Relaxed structures: P21/m HfSe3(001) on R-3m RbNdO2(10-14)

3 cells of HfSe3(001) on 2 of RbNdO2(10-14), with [010] along [1-210]; the film is strained by −2.4% and −3.9% in the plane and +1.9% along its normal. The learned potential PET-MAD placed the film on the substrate, for up to three pairs of terminations. DFT then relaxed up to 6 Å on each side of the interface, with the rest of the substrate held and the rest of the film rigid, and the same atoms of each slab alone.

The interface (18 Hf, 14 Nd, 28 O, 14 Rb and 54 Se atoms), relaxed in r2SCAN+rVV10:
128
Lattice="3.6339 0 0 0 15.5057 0 0 0 60.48" pbc="T T F"
Rb 0.005 5.156 7.663
Rb 0.005 12.909 7.663
O 1.815 7.481 7.889
O 1.815 15.234 7.889
Nd 3.631 1.206 8.013
Nd 3.631 8.959 8.013
O 1.816 2.878 8.205
O 1.816 10.631 8.205
O 0.001 1.465 10.361
O 0.001 9.218 10.361
Nd 1.814 3.103 10.591
Rb 1.82 6.901 10.645
Nd 1.814 10.856 10.591
Rb 1.82 14.654 10.645
O 3.634 4.665 10.871
O 3.634 12.418 10.871
O 1.817 3.244 13.112
O 1.817 10.997 13.112
Rb 0 0.94 13.348
Nd 0 4.816 13.348
Rb 0 8.693 13.348
Nd 0 12.569 13.348
O 1.817 6.388 13.584
O 1.817 14.141 13.584
O 0 4.948 15.758
O 0 12.701 15.758
Rb 1.817 2.643 15.994
Nd 1.817 6.519 15.994
Rb 1.817 10.396 15.994
Nd 1.817 14.272 15.994
O 0 0.338 16.23
O 0 8.091 16.23
O 1.817 6.651 18.405
O 1.817 14.404 18.405
Nd 0 0.47 18.641
Rb 0 4.346 18.641
Nd 0 8.223 18.641
Rb 0 12.099 18.641
O 1.817 2.042 18.876
O 1.817 9.794 18.876
O 0.002 0.597 21.055
O 0.002 8.35 21.055
Nd 1.818 2.121 21.318
Rb 1.82 6.075 21.281
Nd 1.819 9.876 21.315
Rb 1.819 13.831 21.28
O 0.002 3.735 21.572
O 0.002 11.488 21.568
O 1.819 2.321 23.679
O 1.819 10.08 23.676
Nd 0.002 3.927 23.847
Nd 0.002 11.684 23.843
O 1.819 5.407 23.956
O 1.819 13.164 23.957
Rb 0.02 7.782 24.239
Rb 0.018 0.032 24.265
Se 1.877 1.353 27.219
Se 1.882 3.79 27.164
Se 1.875 8.948 27.226
Se 1.883 11.676 27.162
Se 1.878 14.105 27.233
Se 1.877 6.502 27.258
Hf 0.063 2.573 28.823
Hf 0.063 12.89 28.827
Hf 0.06 7.731 28.851
Se 0.063 5.145 29.874
Se 0.063 10.316 29.872
Se 0.063 15.485 29.87
Se 1.88 2.565 30.83
Se 1.88 12.9 30.836
Se 1.878 7.733 30.852
Hf 1.88 5.148 31.874
Hf 1.88 10.317 31.874
Hf 1.88 15.485 31.874
Se 0.054 1.17 33.493
Se 0.071 3.98 33.522
Se 0.054 6.339 33.493
Se 0.071 9.149 33.522
Se 0.054 11.507 33.493
Se 0.071 14.317 33.522
Se 1.881 2.568 36.809
Se 1.877 4.925 36.803
Se 1.881 7.736 36.809
Se 1.877 10.093 36.803
Se 1.881 12.905 36.809
Se 1.877 15.262 36.803
Hf 0.062 3.751 38.441
Hf 0.062 8.92 38.441
Hf 0.062 14.089 38.441
Se 0.062 1.165 39.471
Se 0.062 6.333 39.471
Se 0.062 11.502 39.471
Se 1.879 3.749 40.442
Se 1.879 8.918 40.442
Se 1.879 14.086 40.442
Hf 1.88 1.163 41.472
Hf 1.88 6.332 41.472
Hf 1.88 11.5 41.472
Se 0.054 2.354 43.092
Se 0.071 5.164 43.121
Se 0.054 7.522 43.092
Se 0.071 10.332 43.121
Se 0.054 12.691 43.092
Se 0.071 15.501 43.121
Se 1.877 0.939 46.401
Se 1.881 3.751 46.407
Se 1.877 6.108 46.401
Se 1.881 8.919 46.407
Se 1.877 11.276 46.401
Se 1.881 14.088 46.407
Hf 0.062 4.935 48.039
Hf 0.062 10.103 48.039
Hf 0.062 15.272 48.039
Se 0.061 2.349 49.074
Se 0.061 7.517 49.074
Se 0.061 12.686 49.074
Se 1.88 4.939 50.038
Se 1.88 10.107 50.038
Se 1.88 15.276 50.038
Hf 1.877 2.353 51.085
Hf 1.877 7.522 51.085
Hf 1.877 12.69 51.085
Se 0.068 1.168 52.719
Se 0.054 3.554 52.689
Se 0.068 6.336 52.719
Se 0.054 8.723 52.689
Se 0.068 11.505 52.719
Se 0.054 13.891 52.689

The strained slab of P21/m HfSe3(001) alone (18 Hf and 54 Se atoms), relaxed in r2SCAN+rVV10:
72
Lattice="3.6339 0 0 0 15.5057 0 0 0 40.32" pbc="T T F"
Se 1.892 1.424 7.391
Se 1.883 3.781 7.426
Se 1.892 6.592 7.391
Se 1.883 8.95 7.426
Se 1.892 11.761 7.391
Se 1.883 14.118 7.426
Hf 0.07 2.59 9.051
Hf 0.07 7.759 9.051
Hf 0.07 12.928 9.051
Se 0.071 0.007 10.073
Se 0.071 5.175 10.073
Se 0.071 10.344 10.073
Se 1.888 2.591 11.049
Se 1.888 7.759 11.049
Se 1.888 12.928 11.049
Hf 1.888 0.006 12.077
Hf 1.888 5.175 12.077
Hf 1.888 10.344 12.077
Se 0.063 1.197 13.696
Se 0.08 4.007 13.725
Se 0.063 6.366 13.696
Se 0.08 9.176 13.725
Se 0.063 11.534 13.696
Se 0.08 14.344 13.725
Se 1.889 2.594 17.012
Se 1.886 4.951 17.006
Se 1.889 7.763 17.012
Se 1.886 10.12 17.006
Se 1.889 12.931 17.012
Se 1.886 15.288 17.006
Hf 0.071 3.778 18.644
Hf 0.071 8.947 18.644
Hf 0.071 14.115 18.644
Se 0.071 1.191 19.674
Se 0.071 6.36 19.674
Se 0.071 11.528 19.674
Se 1.888 3.776 20.645
Se 1.888 8.944 20.645
Se 1.888 14.113 20.645
Hf 1.888 1.19 21.675
Hf 1.888 6.358 21.675
Hf 1.888 11.527 21.675
Se 0.08 0.022 23.324
Se 0.063 2.38 23.294
Se 0.08 5.19 23.324
Se 0.063 7.549 23.294
Se 0.08 10.359 23.324
Se 0.063 12.717 23.294
Se 1.886 0.966 26.604
Se 1.889 3.778 26.61
Se 1.886 6.135 26.604
Se 1.889 8.946 26.61
Se 1.886 11.303 26.604
Se 1.889 14.115 26.61
Hf 0.071 4.961 28.242
Hf 0.071 10.13 28.242
Hf 0.071 15.299 28.242
Se 0.069 2.375 29.277
Se 0.069 7.544 29.277
Se 0.069 12.712 29.277
Se 1.888 4.965 30.241
Se 1.888 10.134 30.241
Se 1.888 15.302 30.241
Hf 1.886 2.38 31.288
Hf 1.886 7.549 31.288
Hf 1.886 12.717 31.288
Se 0.076 1.194 32.922
Se 0.062 3.581 32.892
Se 0.076 6.363 32.922
Se 0.062 8.749 32.892
Se 0.076 11.531 32.922
Se 0.062 13.918 32.892
